Relaxed surfaces of CrAl3 (Pm-3m)

Miller indices refer to the conventional cell with roughly a = 3.9 Å. A slab's termination, or an adsorbate's site, needn't be the most stable one. Unless it was free, the lattice is the bulk crystal's, which may come from another functional.

A (111) slab (15 Al and 5 Cr atoms, net moment 15.1 μB), relaxed in r2SCAN:
20
Lattice="5.5077 0 0 2.7539 4.7698 0 0 0 23.2741" pbc="T T F"
Al 1.389 0.802 7.015
Al 4.118 0.802 7.015
Al 2.754 3.166 7.015
Cr 5.508 3.18 7.172
Al 5.508 1.575 9.346
Al 4.118 3.982 9.346
Al 6.898 3.982 9.346
Cr 2.754 1.59 9.446
Cr 0 0 11.637
Al 2.754 0 11.637
Al 1.377 2.385 11.637
Al 4.131 2.385 11.637
Cr 5.508 3.18 13.828
Al 1.364 0.787 13.928
Al 4.144 0.787 13.928
Al 2.754 3.195 13.928
Cr 2.754 1.59 16.102
Al 5.508 1.604 16.259
Al 4.143 3.968 16.259
Al 6.872 3.968 16.259

A (110) slab (24 Al and 8 Cr atoms, net moment 24 μB), relaxed in r2SCAN:
32
Lattice="5.5077 0 0 0 7.7891 0 0 0 25.2954" pbc="T T F"
Al 0 0 7.118
Cr 2.754 0 7.266
Al 1.35 1.967 8.434
Al 4.158 1.967 8.434
Al 1.35 5.822 8.434
Al 4.158 5.822 8.434
Al 2.754 3.895 9.807
Al 2.754 0 9.912
Cr 0 3.895 9.852
Cr 0 0 10.025
Al 1.383 1.962 11.25
Al 4.125 1.962 11.25
Al 1.383 5.828 11.25
Al 4.125 5.828 11.25
Al 0 3.895 12.603
Cr 2.754 3.895 12.627
Al 0 0 12.693
Cr 2.754 0 12.668
Al 1.383 1.933 14.046
Al 4.125 1.933 14.046
Al 1.383 5.856 14.046
Al 4.125 5.856 14.046
Cr 0 3.895 15.271
Cr 0 0 15.443
Al 2.754 3.895 15.383
Al 2.754 0 15.488
Al 1.35 1.928 16.861
Al 4.158 1.928 16.861
Al 1.35 5.861 16.861
Al 4.158 5.861 16.861
Cr 2.754 3.895 18.029
Al 0 3.895 18.177

A (221) slab (48 Al and 16 Cr atoms, net moment 49.3 μB), relaxed in r2SCAN:
64
Lattice="5.5077 0 0 0 16.5231 0 0 0 24.6654" pbc="T T F"
Al 0 15.51 7.111
Cr 2.754 15.52 7.226
Al 1.392 4.993 7.747
Al 4.116 4.993 7.747
Al 1.353 13.26 7.731
Al 4.155 13.26 7.731
Al 2.754 10.985 8.34
Al 0 2.721 8.351
Cr 2.754 2.713 8.431
Cr 0 11.028 8.51
Al 1.356 0.442 9.004
Al 4.151 0.442 9.004
Al 1.389 8.738 8.954
Al 4.118 8.738 8.954
Al 0 6.445 9.59
Cr 2.754 6.453 9.675
Al 2.754 14.65 9.757
Cr 0 14.676 9.875
Al 1.358 4.134 10.336
Al 4.15 4.134 10.336
Al 1.388 12.383 10.393
Al 4.119 12.383 10.393
Al 2.754 1.827 11.002
Al 0 10.089 11.024
Cr 0 1.823 11.064
Cr 2.754 10.127 11.091
Al 1.378 7.816 11.619
Al 4.13 7.816 11.619
Al 1.381 16.065 11.698
Al 4.127 16.065 11.698
Cr 0 5.524 12.292
Al 2.754 5.529 12.266
Al 0 13.748 12.399
Cr 2.754 13.753 12.373
Al 1.373 3.212 12.968
Al 4.135 3.212 12.968
Al 1.376 11.461 13.047
Al 4.132 11.461 13.047
Cr 2.754 0.931 13.602
Cr 0 9.15 13.574
Al 2.754 9.188 13.641
Al 0 0.927 13.663
Al 1.366 6.894 14.272
Al 4.142 6.894 14.272
Al 1.396 15.143 14.33
Al 4.112 15.143 14.33
Cr 2.754 4.601 14.791
Al 0 4.627 14.909
Cr 0 12.824 14.99
Al 2.754 12.832 15.076
Al 1.398 2.312 15.662
Al 4.11 2.312 15.662
Al 1.365 10.539 15.712
Al 4.143 10.539 15.712
Cr 0 0.041 16.234
Cr 2.754 8.249 16.155
Al 2.754 0.033 16.314
Al 0 8.292 16.325
Al 1.401 6.017 16.934
Al 4.107 6.017 16.934
Al 1.362 14.284 16.919
Al 4.145 14.284 16.919
Cr 0 3.757 17.439
Al 2.754 3.767 17.555
